Relaxed point defects in ZrGeRu2 (Fm-3m)

Each is one defect in a periodic cell, named by the atoms that it adds and removes. Nearby atoms may have rearranged, and its site needn't be the most stable one. Unless it was free, the lattice is the bulk crystal's, which may come from another functional.

One interstitial Zr atom (Ge13Ru26Zr14, charge +1, atomic moments summing to 0.9 μB), loosely relaxed in r2SCAN+rVV10:
53
Lattice="9.3412 -3.1137 0 0 -9.3412 -3.1137 -3.1137 0 -9.3412" pbc="T T T"
Zr 6.152 -12.417 -12.429
Ru 4.688 -10.851 -10.893
Ru -1.607 -7.814 -10.887
Ru 1.606 -7.79 -10.877
Ru 4.699 -7.739 -10.902
Zr 6.216 -9.334 -9.354
Ge 0.004 -6.226 -9.389
Zr 3.11 -6.204 -9.355
Ge 6.215 -6.21 -9.378
Ge 3.098 -3.145 -9.406
Zr 0.023 -9.337 -9.343
Ge 3.132 -9.32 -9.314
Zr 0.002 -3.123 -9.276
Ru -1.549 -4.726 -7.866
Ru 4.648 -10.896 -7.786
Ru -1.618 -7.842 -7.846
Ru 1.55 -7.776 -7.821
Ru 4.677 -7.758 -7.817
Ru 1.504 -4.705 -7.834
Ru 4.69 -4.695 -7.827
Ru -1.533 -1.531 -7.801
Ru 1.546 -1.506 -7.804
Zr 3.101 -3.043 -6.457
Zr -0.15 -6.377 -6.362
Zr 6.347 -6.319 -6.348
Ge 6.25 -3.126 -6.264
Ge -0.024 -9.366 -6.246
Ge 6.192 -9.349 -6.234
Zr 3.114 -9.162 -6.23
Ge 3.125 -6.171 -6.225
Ge -0.003 -3.059 -6.245
Ru 1.118 -4.92 -4.944
Ru 5.096 -4.862 -4.856
Ru 7.727 -10.921 -4.68
Ru 1.469 -7.801 -4.682
Ru 4.718 -7.793 -4.692
Ru 7.723 -7.788 -4.674
Ru 7.918 -4.68 -4.667
Ru 1.64 -1.521 -4.64
Ru 4.774 -10.778 -4.537
Zr 3.048 -4.156 -4.123
Ge 3.1 -9.338 -3.095
Zr 6.283 -9.279 -3.079
Ge -0.033 -6.236 -3.11
Ge 6.308 -6.234 -3.116
Zr 0.046 -3.131 -3.145
Zr 6.216 -3.133 -3.15
Zr 3.114 -6.467 -3.049
Ge 3.119 -2.437 -2.6
Ru 1.583 -4.661 -1.555
Ru 4.652 -4.67 -1.603
Ru 7.778 -4.665 -1.577
Ru 1.431 -1.433 -1.448

One interstitial Zr atom (Ge13Ru26Zr14, charge -1, atomic moments summing to 1 μB), loosely relaxed in r2SCAN+rVV10:
53
Lattice="9.3412 -3.1137 0 0 -9.3412 -3.1137 -3.1137 0 -9.3412" pbc="T T T"
Zr 6.058 -12.313 -12.31
Ru 4.627 -10.774 -10.89
Ru -1.561 -7.77 -10.896
Ru 1.577 -7.812 -10.9
Ru 4.641 -7.773 -10.936
Zr 0.018 -9.347 -9.363
Zr 6.24 -9.327 -9.403
Ge 0.031 -6.25 -9.397
Ge 6.142 -6.239 -9.412
Ge 3.042 -3.144 -9.41
Ge 3.11 -9.318 -9.339
Zr 3.081 -6.233 -9.325
Zr -0.019 -3.095 -9.291
Ru 4.7 -10.777 -7.875
Ru -1.477 -4.789 -7.919
Ru -1.538 -7.787 -7.837
Ru 1.533 -7.791 -7.788
Ru 4.658 -7.787 -7.846
Ru 1.534 -4.695 -7.78
Ru 4.663 -4.726 -7.829
Ru -1.534 -1.492 -7.779
Ru 1.546 -1.545 -7.84
Zr 6.434 -6.408 -6.517
Zr 3.099 -3.101 -6.413
Ge 6.18 -9.4 -6.279
Ge -0.007 -9.336 -6.255
Zr 3.085 -9.275 -6.258
Zr -0.019 -6.255 -6.24
Ge 3.113 -6.168 -6.156
Ge 0.04 -3.113 -6.225
Ge 6.162 -3.144 -6.149
Ru 5.212 -5.236 -4.95
Ru 4.68 -10.985 -4.768
Ru 7.747 -10.888 -4.695
Ru 4.649 -7.911 -4.748
Ru 1.499 -7.757 -4.652
Ru 7.739 -7.816 -4.703
Ru 1.433 -4.675 -4.722
Ru 7.903 -4.694 -4.734
Ru 1.639 -1.616 -4.736
Zr 3.821 -3.829 -3.95
Zr 6.19 -9.343 -3.173
Ge -0.011 -6.16 -3.159
Ge 3.107 -9.338 -3.138
Zr 3.104 -6.363 -3.122
Zr -0.084 -3.101 -3.141
Zr 6.355 -3.131 -3.148
Ge 6.224 -6.251 -2.999
Ge 2.502 -2.495 -2.534
Ru 1.593 -4.651 -1.634
Ru 4.629 -4.68 -1.498
Ru 7.727 -4.662 -1.531
Ru 1.22 -1.259 -1.247

One interstitial Zr atom (Ge13Ru26Zr14, charge -3, atomic moments summing to 1 μB), loosely relaxed in r2SCAN+rVV10:
53
Lattice="9.3412 -3.1137 0 0 -9.3412 -3.1137 -3.1137 0 -9.3412" pbc="T T T"
Ru 4.715 -10.921 -10.942
Ru -1.597 -7.831 -10.926
Ru 1.571 -7.77 -10.888
Ru 4.712 -7.747 -10.763
Zr -0.004 -9.33 -9.377
Ge -0.029 -6.213 -9.428
Zr 3.07 -6.207 -9.38
Ge 3.088 -3.103 -9.402
Ge 3.091 -9.366 -9.298
Zr 6.187 -9.398 -9.333
Ge 6.273 -6.22 -9.347
Zr 0.007 -3.097 -9.289
Ru 4.548 -11.017 -7.866
Ru -1.651 -7.86 -7.873
Ru 1.517 -4.696 -7.909
Ru 4.69 -4.704 -7.87
Ru 1.547 -7.773 -7.848
Ru 4.674 -7.774 -7.796
Ru -1.603 -4.703 -7.833
Ru -1.543 -1.546 -7.803
Ru 1.565 -1.518 -7.719
Zr -0.194 -6.413 -6.422
Zr 3.114 -3.136 -6.411
Ge 3.222 -6.253 -6.306
Zr 6.267 -6.237 -6.285
Ge 6.193 -3.16 -6.278
Ge 0.023 -9.392 -6.249
Ge 6.168 -9.369 -6.226
Zr 3.147 -9.289 -6.235
Ge 0.111 -3.103 -6.174
Ru 1.339 -5.161 -5.147
Ru 7.807 -7.806 -4.8
Ru 4.746 -4.703 -4.758
Ru 7.841 -10.956 -4.689
Ru 1.561 -7.907 -4.717
Ru 4.714 -7.699 -4.71
Ru 7.787 -4.658 -4.727
Ru 1.506 -1.434 -4.68
Ru 5.066 -10.442 -4.222
Zr 2.422 -3.737 -3.755
Ge 0.114 -6.197 -3.151
Ge 6.166 -6.163 -3.182
Ge 3.099 -9.375 -3.125
Zr 3.106 -6.38 -3.145
Zr -0.181 -3.139 -3.133
Zr 6.25 -3.115 -3.127
Zr 6.471 -9.132 -2.976
Ge 3.833 -2.389 -2.413
Ru 4.542 -4.716 -1.7
Ru 1.498 -1.68 -1.67
Ru 7.742 -4.684 -1.578
Ru 1.489 -4.713 -1.445
Zr 0.014 -0.036 -0.058

One interstitial Ge atom (Ge14Ru26Zr13, charge +2), loosely relaxed in r2SCAN+rVV10:
53
Lattice="9.3412 -3.1137 0 0 -9.3412 -3.1137 -3.1137 0 -9.3412" pbc="T T T"
Ru -1.636 -7.854 -10.983
Ru 1.64 -7.859 -10.975
Ru 4.67 -7.792 -11.023
Ru 4.638 -10.934 -10.933
Zr -0.005 -9.317 -9.354
Ge -1.045 -6.212 -9.369
Ge 3.016 -9.387 -9.348
Zr 5.869 -9.33 -9.344
Ge 1.046 -6.245 -9.32
Zr 3.483 -6.241 -9.346
Ge 6.33 -6.186 -9.343
Zr 0.011 -3.143 -9.335
Ge 3.139 -3.114 -9.349
Ru 4.712 -4.639 -7.757
Ru -1.538 -1.552 -7.782
Ru 1.546 -1.566 -7.794
Ru 4.624 -10.922 -7.743
Ru 1.64 -7.862 -7.702
Ru -1.629 -7.835 -7.73
Ru 4.677 -7.781 -7.668
Ru -1.633 -4.6 -7.714
Ru 1.643 -4.606 -7.707
Zr 3.134 -9.369 -6.166
Ge 0.023 -9.337 -6.24
Ge 6.217 -9.343 -6.198
Zr 0.013 -6.225 -6.249
Ge 3.139 -6.218 -6.174
Zr 6.221 -6.191 -6.182
Ge 0.005 -3.088 -6.237
Zr 3.124 -3.098 -6.196
Ge 6.21 -3.118 -6.227
Ru 4.674 -10.937 -4.653
Ru 7.799 -10.906 -4.709
Ru 1.563 -7.778 -4.663
Ru 7.796 -7.788 -4.703
Ru 1.557 -4.683 -4.686
Ru 7.789 -4.638 -4.695
Ru 1.551 -1.535 -4.671
Ru 4.665 -7.785 -4.644
Ru 4.663 -4.666 -4.639
Zr 6.241 -9.381 -3.167
Ge -0.017 -6.241 -3.175
Ge 6.244 -6.227 -3.151
Zr -0.013 -3.091 -3.182
Ge 3.116 -9.372 -3.112
Zr 3.108 -6.232 -3.099
Ge 3.097 -3.124 -3.109
Zr 6.231 -3.117 -3.117
Ru 7.837 -4.651 -1.605
Ru 1.48 -4.596 -1.647
Ru 4.749 -4.625 -1.616
Ru 1.571 -1.584 -1.565
Zr -0.004 -0.023 -0.039

One interstitial Ge atom (Ge14Ru26Zr13, charge +4), loosely relaxed in r2SCAN+rVV10:
53
Lattice="9.3412 -3.1137 0 0 -9.3412 -3.1137 -3.1137 0 -9.3412" pbc="T T T"
Ru -1.618 -7.874 -11.023
Ru 1.611 -7.846 -11.015
Ru 4.711 -10.896 -10.889
Ru 4.661 -7.786 -10.889
Ge -0.035 -6.284 -10.411
Zr 0.008 -9.321 -9.358
Zr 3.084 -6.24 -9.359
Ge 3.147 -9.34 -9.348
Zr 6.263 -9.336 -9.336
Ge 6.201 -6.235 -9.347
Zr -0.004 -3.142 -9.337
Ge 3.102 -3.129 -9.325
Ge 0.041 -6.179 -8.282
Ru 4.726 -10.879 -7.8
Ru 4.686 -7.79 -7.807
Ru 4.635 -4.681 -7.806
Ru -1.546 -1.565 -7.79
Ru 1.551 -1.556 -7.793
Ru -1.569 -7.807 -7.692
Ru 1.61 -7.84 -7.703
Ru -1.605 -4.618 -7.68
Ru 1.623 -4.589 -7.674
Ge 3.166 -6.24 -6.353
Ge 6.246 -3.107 -6.257
Ge -0.003 -9.388 -6.221
Zr 3.156 -9.398 -6.226
Ge 6.223 -9.349 -6.208
Zr 6.21 -6.188 -6.227
Ge -0.004 -3.042 -6.206
Zr 3.156 -3.043 -6.21
Zr 0.009 -6.236 -5.835
Ru 1.564 -7.916 -4.674
Ru 4.709 -7.841 -4.721
Ru 4.701 -4.622 -4.714
Ru 7.782 -4.632 -4.705
Ru 1.555 -4.548 -4.68
Ru 1.555 -1.514 -4.681
Ru 7.76 -10.955 -4.64
Ru 4.679 -10.946 -4.649
Ru 7.751 -7.736 -4.633
Zr 3.11 -6.228 -3.517
Ge 3.122 -9.421 -3.149
Zr 6.25 -9.389 -3.128
Ge 6.238 -6.227 -3.148
Zr -0.037 -3.066 -3.13
Ge 3.12 -3.076 -3.135
Zr 6.231 -3.118 -3.121
Ge -0.048 -6.223 -3.001
Ru 4.687 -4.656 -1.663
Ru 1.508 -4.623 -1.651
Ru 7.734 -4.699 -1.555
Ru 1.564 -1.608 -1.561
Zr 9.304 -3.193 -0.031

One interstitial Ge atom (Ge14Ru26Zr13, charge -2), loosely relaxed in r2SCAN+rVV10:
53
Lattice="9.3412 -3.1137 0 0 -9.3412 -3.1137 -3.1137 0 -9.3412" pbc="T T T"
Ru -1.565 -7.757 -10.95
Ru 1.562 -7.746 -10.956
Ru 4.692 -10.856 -10.939
Ru 4.675 -7.786 -10.923
Ge 3.151 -3.131 -9.469
Zr 6.225 -9.354 -9.377
Zr 0.007 -9.307 -9.386
Ge -0.006 -6.251 -9.408
Zr 3.105 -6.288 -9.369
Ge 6.19 -6.241 -9.365
Ge 3.12 -9.345 -9.345
Zr 0.018 -3.113 -9.059
Ru 4.709 -10.913 -7.881
Ru 4.675 -4.747 -7.864
Ru -1.565 -7.808 -7.832
Ru 1.55 -7.849 -7.798
Ru 4.676 -7.837 -7.803
Ru 1.56 -4.807 -7.82
Ru -1.581 -4.739 -7.814
Ru -1.565 -1.507 -7.776
Ru 1.551 -1.446 -7.818
Zr 3.093 -3.141 -6.577
Ge -0.021 -9.37 -6.264
Ge 6.227 -9.364 -6.252
Zr -0.031 -6.305 -6.287
Zr 6.269 -6.286 -6.301
Ge 6.26 -3.126 -6.274
Zr 3.111 -9.416 -6.209
Ge 3.127 -6.243 -6.225
Ge -0.041 -3.126 -6.171
Ru 1.281 -4.742 -4.753
Ru 4.97 -4.74 -4.772
Ru 1.553 -1.561 -4.756
Ru 4.944 -10.855 -4.66
Ru 7.849 -10.902 -4.694
Ru 1.579 -7.804 -4.691
Ru 4.644 -7.793 -4.72
Ru 7.715 -7.805 -4.719
Ru 7.873 -4.676 -4.723
Ge 3.141 -3.453 -4.164
Ge 3.096 -9.351 -3.186
Ge -0.004 -6.23 -3.16
Zr 3.115 -6.179 -3.203
Ge 6.245 -6.224 -3.15
Zr 6.277 -3.128 -3.16
Zr 9.294 -12.422 -3.11
Zr 6.256 -9.289 -3.125
Zr -0.052 -3.128 -3.141
Ge 3.085 -2.801 -2.137
Ru 7.695 -4.693 -1.577
Ru 1.516 -4.682 -1.53
Ru 4.671 -4.692 -1.542
Ru 1.252 -1.513 -1.526

One interstitial Ge atom (Ge14Ru26Zr13, charge -4, atomic moments summing to 2 μB), loosely relaxed in r2SCAN+rVV10:
53
Lattice="9.3412 -3.1137 0 0 -9.3412 -3.1137 -3.1137 0 -9.3412" pbc="T T T"
Zr 6.082 -12.389 -12.345
Ru 1.64 -10.739 -11.083
Ru -1.585 -7.732 -10.951
Ru 1.544 -7.742 -11.004
Ru 4.75 -7.73 -10.967
Ru 4.698 -10.72 -10.947
Ru -1.56 -4.69 -10.724
Zr -0.039 -9.303 -9.465
Ge 3.119 -3.138 -9.512
Ge 3.152 -9.293 -9.434
Zr 3.111 -6.305 -9.42
Ge 0.012 -6.248 -9.382
Zr 6.245 -9.338 -9.34
Ge 6.16 -6.312 -9.28
Zr 0.005 -3.106 -8.965
Ru 4.723 -10.903 -7.915
Ru 1.542 -7.865 -7.863
Ru 1.595 -4.826 -7.887
Ru 4.631 -7.888 -7.774
Ru -1.559 -7.835 -7.837
Ru 4.642 -4.865 -7.838
Ru -1.605 -4.736 -7.693
Ru -1.656 -1.561 -7.639
Zr 3.158 -3.125 -6.652
Ge 6.218 -9.367 -6.252
Ge 3.094 -6.385 -6.298
Zr -0.007 -6.345 -6.309
Zr 2.992 -9.572 -6.215
Ge 0.066 -9.473 -6.228
Zr 6.215 -6.3 -6.202
Ge 6.218 -3.138 -6.243
Ge -0.031 -3.131 -6.148
Ru 1.557 -1.462 -5.073
Ru 1.528 -4.826 -4.954
Ru 4.725 -4.711 -4.756
Ru 4.95 -10.871 -4.745
Ru 7.86 -10.903 -4.71
Ru 1.547 -7.86 -4.672
Ru 4.584 -7.813 -4.712
Ru 7.872 -7.757 -4.681
Ru 7.834 -4.7 -4.673
Ge 3.001 -3.161 -4.142
Ge 3.084 -9.389 -3.195
Zr 6.292 -9.247 -3.204
Zr 3.065 -6.181 -3.167
Ge 0.07 -6.145 -3.183
Zr 6.276 -3.149 -3.178
Ge 6.268 -6.202 -3.148
Zr 0.234 -3.045 -3.144
Ge 3.005 -2.809 -2.025
Ru 4.653 -4.681 -1.567
Ru 7.727 -4.699 -1.597
Ru 1.243 -1.499 -1.171

One interstitial Ge atom (Ge14Ru26Zr13, charge +3, atomic moments summing to 0.9 μB), loosely relaxed in r2SCAN+rVV10:
53
Lattice="9.3412 -3.1137 0 0 -9.3412 -3.1137 -3.1137 0 -9.3412" pbc="T T T"
Ru -1.653 -7.849 -10.975
Ru 1.644 -7.844 -10.957
Ru 4.67 -7.791 -11.027
Ru 4.64 -10.93 -10.938
Zr -0.005 -9.319 -9.356
Ge -1.056 -6.22 -9.383
Ge 3.006 -9.392 -9.35
Zr 5.853 -9.327 -9.343
Ge 1.063 -6.238 -9.306
Zr 3.492 -6.245 -9.347
Ge 6.342 -6.18 -9.34
Zr 0.013 -3.141 -9.333
Ge 3.14 -3.109 -9.35
Ru 4.708 -4.643 -7.752
Ru -1.539 -1.551 -7.783
Ru 1.546 -1.567 -7.793
Ru 4.627 -10.919 -7.74
Ru 1.65 -7.852 -7.712
Ru -1.635 -7.819 -7.745
Ru 4.677 -7.781 -7.664
Ru -1.636 -4.616 -7.733
Ru 1.66 -4.61 -7.714
Zr 3.131 -9.373 -6.16
Ge 0.021 -9.335 -6.242
Ge 6.218 -9.344 -6.192
Zr 0.017 -6.226 -6.25
Ge 3.14 -6.217 -6.167
Zr 6.223 -6.193 -6.181
Ge 0.007 -3.089 -6.237
Zr 3.128 -3.095 -6.191
Ge 6.208 -3.123 -6.225
Ru 7.799 -10.904 -4.715
Ru 1.56 -7.778 -4.662
Ru 7.798 -7.788 -4.708
Ru 1.561 -4.682 -4.686
Ru 7.79 -4.635 -4.699
Ru 1.553 -1.53 -4.672
Ru 4.672 -10.94 -4.649
Ru 4.663 -7.785 -4.64
Ru 4.663 -4.668 -4.634
Zr 6.238 -9.38 -3.168
Ge -0.019 -6.242 -3.182
Ge 6.242 -6.228 -3.157
Zr -0.009 -3.087 -3.189
Ge 3.113 -9.369 -3.111
Zr 3.105 -6.234 -3.099
Ge 3.099 -3.126 -3.108
Zr 6.231 -3.116 -3.118
Ru 7.833 -4.655 -1.608
Ru 1.471 -4.608 -1.636
Ru 4.756 -4.639 -1.604
Ru 1.569 -1.589 -1.564
Zr -0.007 -0.024 -0.044

One interstitial Ge atom (Ge14Ru26Zr13, charge +1, atomic moments summing to 1.1 μB), loosely relaxed in r2SCAN+rVV10:
53
Lattice="9.3412 -3.1137 0 0 -9.3412 -3.1137 -3.1137 0 -9.3412" pbc="T T T"
Ru -1.644 -7.858 -10.982
Ru 1.642 -7.86 -10.982
Ru 4.673 -7.79 -11.04
Ru 4.636 -10.932 -10.935
Ge 3.015 -9.382 -9.351
Zr -0.006 -9.318 -9.361
Ge -1.047 -6.21 -9.37
Zr 5.862 -9.32 -9.343
Zr 3.482 -6.253 -9.347
Ge 1.053 -6.247 -9.32
Ge 6.333 -6.191 -9.339
Zr 0.013 -3.143 -9.328
Ge 3.138 -3.115 -9.349
Ru 4.713 -4.641 -7.754
Ru -1.539 -1.556 -7.782
Ru 1.546 -1.563 -7.794
Ru 4.619 -10.922 -7.741
Ru 1.634 -7.879 -7.704
Ru -1.628 -7.845 -7.738
Ru 4.674 -7.782 -7.651
Ru -1.634 -4.6 -7.707
Ru 1.65 -4.601 -7.707
Zr 0.017 -6.233 -6.256
Zr 3.13 -9.372 -6.164
Ge 0.022 -9.338 -6.243
Ge 6.22 -9.346 -6.198
Ge 3.129 -6.22 -6.174
Zr 6.22 -6.192 -6.177
Ge 0.006 -3.089 -6.239
Zr 3.125 -3.095 -6.197
Ge 6.211 -3.116 -6.227
Ru 4.676 -10.935 -4.655
Ru 7.804 -10.905 -4.708
Ru 1.566 -7.779 -4.658
Ru 7.799 -7.786 -4.711
Ru 1.554 -4.681 -4.691
Ru 7.786 -4.64 -4.693
Ru 1.552 -1.541 -4.677
Ru 4.663 -7.787 -4.637
Ru 4.657 -4.668 -4.641
Zr 6.242 -9.381 -3.171
Ge -0.009 -6.239 -3.174
Ge 6.241 -6.225 -3.151
Zr -0.009 -3.087 -3.185
Ge 3.114 -9.37 -3.109
Zr 3.104 -6.227 -3.092
Ge 3.098 -3.122 -3.107
Zr 6.231 -3.116 -3.118
Ru 7.841 -4.652 -1.607
Ru 1.487 -4.579 -1.644
Ru 4.75 -4.614 -1.61
Ru 1.57 -1.578 -1.559
Zr -0.004 -0.023 -0.038

One interstitial Ge atom (Ge14Ru26Zr13, charge -3, atomic moments summing to 1 μB), loosely relaxed in r2SCAN+rVV10:
53
Lattice="9.3412 -3.1137 0 0 -9.3412 -3.1137 -3.1137 0 -9.3412" pbc="T T T"
Ru -1.564 -7.756 -10.953
Ru 1.556 -7.743 -10.961
Ru 4.697 -10.849 -10.947
Ru 4.678 -7.78 -10.925
Ge 3.151 -3.134 -9.47
Zr 6.226 -9.354 -9.376
Zr 0.005 -9.301 -9.382
Zr 3.105 -6.293 -9.372
Ge -0.01 -6.248 -9.404
Ge 6.199 -6.249 -9.365
Ge 3.122 -9.347 -9.348
Zr 0.016 -3.108 -9.05
Ru 4.706 -10.91 -7.893
Ru 4.681 -4.753 -7.878
Ru 1.555 -7.851 -7.793
Ru -1.568 -7.814 -7.829
Ru 4.676 -7.838 -7.8
Ru 1.559 -4.817 -7.827
Ru -1.586 -4.746 -7.805
Ru -1.57 -1.502 -7.761
Ru 1.551 -1.436 -7.812
Zr 3.095 -3.146 -6.59
Ge -0.016 -9.377 -6.259
Ge 6.22 -9.368 -6.252
Zr -0.032 -6.311 -6.289
Zr 6.263 -6.281 -6.297
Ge 6.253 -3.118 -6.274
Zr 3.114 -9.425 -6.205
Ge 3.125 -6.238 -6.223
Ge -0.039 -3.121 -6.169
Ru 1.265 -4.759 -4.769
Ru 4.971 -4.722 -4.776
Ru 1.552 -1.546 -4.769
Ru 7.854 -10.905 -4.694
Ru 1.585 -7.81 -4.693
Ru 4.639 -7.785 -4.72
Ru 7.711 -7.804 -4.719
Ru 7.868 -4.673 -4.718
Ru 4.958 -10.838 -4.644
Ge 3.118 -3.443 -4.173
Ge 3.099 -9.357 -3.19
Ge 0.003 -6.227 -3.159
Zr 3.11 -6.169 -3.207
Ge 6.239 -6.218 -3.155
Zr 6.268 -3.124 -3.152
Zr 9.302 -12.427 -3.115
Zr 6.256 -9.284 -3.124
Zr -0.043 -3.131 -3.147
Ge 3.105 -2.812 -2.127
Ru 7.699 -4.696 -1.581
Ru 1.518 -4.686 -1.518
Ru 4.672 -4.707 -1.531
Ru 1.253 -1.531 -1.523

One interstitial Ge atom (Ge14Ru26Zr13, charge -5, atomic moments summing to 3 μB), loosely relaxed in r2SCAN+rVV10:
53
Lattice="9.3412 -3.1137 0 0 -9.3412 -3.1137 -3.1137 0 -9.3412" pbc="T T T"
Ru 1.876 -10.535 -11.18
Ru -1.557 -7.733 -10.957
Ru 1.552 -7.689 -11
Ru 4.789 -7.678 -10.957
Ru 4.759 -10.694 -10.938
Zr -0.068 -9.414 -9.562
Ge 3.127 -3.126 -9.477
Ge 3.181 -9.288 -9.435
Zr 6.273 -9.321 -9.354
Ge 0.015 -6.289 -9.375
Zr 3.084 -6.313 -9.394
Ge 6.159 -6.28 -9.258
Zr 6.08 -3.07 -9.211
Zr 0.21 -2.936 -8.865
Ru 4.729 -10.898 -7.936
Ru 1.525 -7.955 -7.885
Ru -1.565 -7.871 -7.861
Ru 4.619 -7.919 -7.778
Ru 1.48 -4.951 -7.782
Ru 4.548 -4.863 -7.835
Ru -1.57 -4.722 -7.746
Ru -1.797 -1.66 -7.622
Zr 3.019 -3.13 -6.71
Ge 6.229 -9.381 -6.305
Zr -0.028 -6.391 -6.291
Ge 3.055 -6.423 -6.301
Ge 6.153 -3.146 -6.273
Zr 2.98 -9.589 -6.221
Ge 0.043 -9.466 -6.248
Zr 6.164 -6.341 -6.199
Ge -0.055 -3.153 -6.185
Ru 1.516 -1.495 -5.098
Ru 1.536 -4.852 -4.843
Ru 4.685 -4.727 -4.765
Ru 7.831 -10.93 -4.716
Ru 4.926 -10.794 -4.715
Ru 1.532 -7.874 -4.666
Ru 4.568 -7.831 -4.719
Ru 7.936 -7.729 -4.714
Ru 7.782 -4.7 -4.668
Ge 3.016 -3.117 -4.151
Zr 6.399 -9.154 -3.251
Ge 0.071 -6.172 -3.152
Zr 3.091 -6.205 -3.154
Zr 6.237 -3.145 -3.176
Ge 3.104 -9.359 -3.146
Ge 6.256 -6.166 -3.126
Zr 0.22 -3.005 -3.149
Ge 3.044 -2.858 -1.994
Ru 7.743 -4.684 -1.582
Ru 4.671 -4.665 -1.531
Ru 1.578 -4.681 -1.419
Ru 1.305 -1.497 -1.174

Ru in place of one Ge atom (Ge12Ru27Zr13, charge -2), loosely relaxed in r2SCAN+rVV10:
52
Lattice="9.3412 -3.1137 0 0 -9.3412 -3.1137 -3.1137 0 -9.3412" pbc="T T T"
Ru 4.68 -10.896 -10.901
Ru -1.59 -7.897 -10.924
Ru 1.579 -7.834 -10.943
Ru 4.659 -7.793 -10.901
Zr 6.307 -9.338 -9.365
Ru -0.033 -6.225 -9.377
Zr 0.005 -9.319 -9.341
Ge 3.134 -9.342 -9.349
Zr 3.028 -6.243 -9.337
Ge 6.192 -6.229 -9.336
Zr -0.009 -3.149 -9.347
Ge 3.108 -3.114 -9.342
Ru 4.671 -10.892 -7.802
Ru 1.575 -7.856 -7.762
Ru -1.593 -7.839 -7.764
Ru 4.669 -7.785 -7.786
Ru 4.643 -4.686 -7.794
Ru -1.583 -4.63 -7.76
Ru 1.567 -4.606 -7.757
Ru -1.571 -1.568 -7.784
Ru 1.552 -1.563 -7.793
Zr 0.01 -6.237 -6.299
Ge -0.004 -9.345 -6.227
Zr 3.117 -9.343 -6.22
Ge 6.214 -9.333 -6.239
Ge 3.091 -6.231 -6.213
Zr 6.2 -6.229 -6.221
Ge -0.005 -3.105 -6.229
Zr 3.114 -3.108 -6.224
Ge 6.212 -3.133 -6.235
Ru 4.668 -10.895 -4.669
Ru 7.779 -10.9 -4.691
Ru 1.552 -7.78 -4.662
Ru 4.649 -7.78 -4.662
Ru 7.779 -7.797 -4.683
Ru 1.545 -4.68 -4.678
Ru 4.649 -4.677 -4.663
Ru 7.765 -4.681 -4.684
Ru 1.56 -1.563 -4.668
Ge 3.101 -9.365 -3.122
Zr 6.237 -9.354 -3.128
Ge 0.003 -6.235 -3.123
Ge 6.215 -6.241 -3.115
Zr -0.025 -3.109 -3.135
Ge 3.103 -3.112 -3.126
Zr 6.22 -3.115 -3.125
Zr 3.073 -6.223 -3.02
Ru 7.765 -4.68 -1.558
Ru 1.504 -4.573 -1.572
Ru 4.711 -4.626 -1.592
Ru 1.542 -1.556 -1.572
Zr 9.32 -3.133 -0.019

Ru in place of one Ge atom (Ge12Ru27Zr13, charge -4, atomic moments summing to 2.1 μB), relaxed in r2SCAN+rVV10:
52
Lattice="9.3412 -3.1137 0 0 -9.3412 -3.1137 -3.1137 0 -9.3412" pbc="T T T"
Ru -1.623 -7.936 -10.957
Ru 1.608 -7.857 -10.96
Ru 4.676 -10.899 -10.893
Ru 4.664 -7.79 -10.905
Ge 3.141 -9.341 -9.353
Zr 6.346 -9.338 -9.375
Ru -0.042 -6.228 -9.387
Zr -0.003 -9.279 -9.344
Zr 3.011 -6.241 -9.347
Ge 6.194 -6.23 -9.336
Zr -0.007 -3.187 -9.337
Ge 3.106 -3.112 -9.342
Ru 4.671 -10.887 -7.799
Ru 1.602 -7.866 -7.759
Ru 4.667 -7.788 -7.798
Ru 4.647 -4.69 -7.801
Ru -1.562 -1.582 -7.78
Ru 1.548 -1.562 -7.791
Ru -1.627 -7.848 -7.735
Ru -1.622 -4.622 -7.729
Ru 1.606 -4.6 -7.728
Zr 0.001 -6.235 -6.331
Ge 0.001 -9.336 -6.228
Zr 3.122 -9.346 -6.216
Ge 6.211 -9.331 -6.24
Ge 3.095 -6.236 -6.204
Zr 6.197 -6.227 -6.216
Ge -0.006 -3.106 -6.233
Zr 3.118 -3.105 -6.218
Ge 6.213 -3.135 -6.233
Ru 4.669 -10.894 -4.66
Ru 7.783 -10.901 -4.685
Ru 1.548 -7.773 -4.666
Ru 4.646 -7.776 -4.664
Ru 7.781 -7.796 -4.676
Ru 1.545 -4.684 -4.675
Ru 4.644 -4.681 -4.66
Ru 7.763 -4.679 -4.693
Ru 1.557 -1.562 -4.673
Ge 3.099 -9.372 -3.122
Zr 6.241 -9.356 -3.132
Ge 0.011 -6.228 -3.126
Ge 6.213 -6.243 -3.115
Zr -0.03 -3.098 -3.142
Ge 3.098 -3.11 -3.127
Zr 6.217 -3.115 -3.122
Zr 3.069 -6.229 -2.973
Ru 7.764 -4.685 -1.563
Ru 4.727 -4.609 -1.613
Ru 1.494 -4.526 -1.589
Ru 1.547 -1.54 -1.569
Zr 9.313 -3.144 -0.024
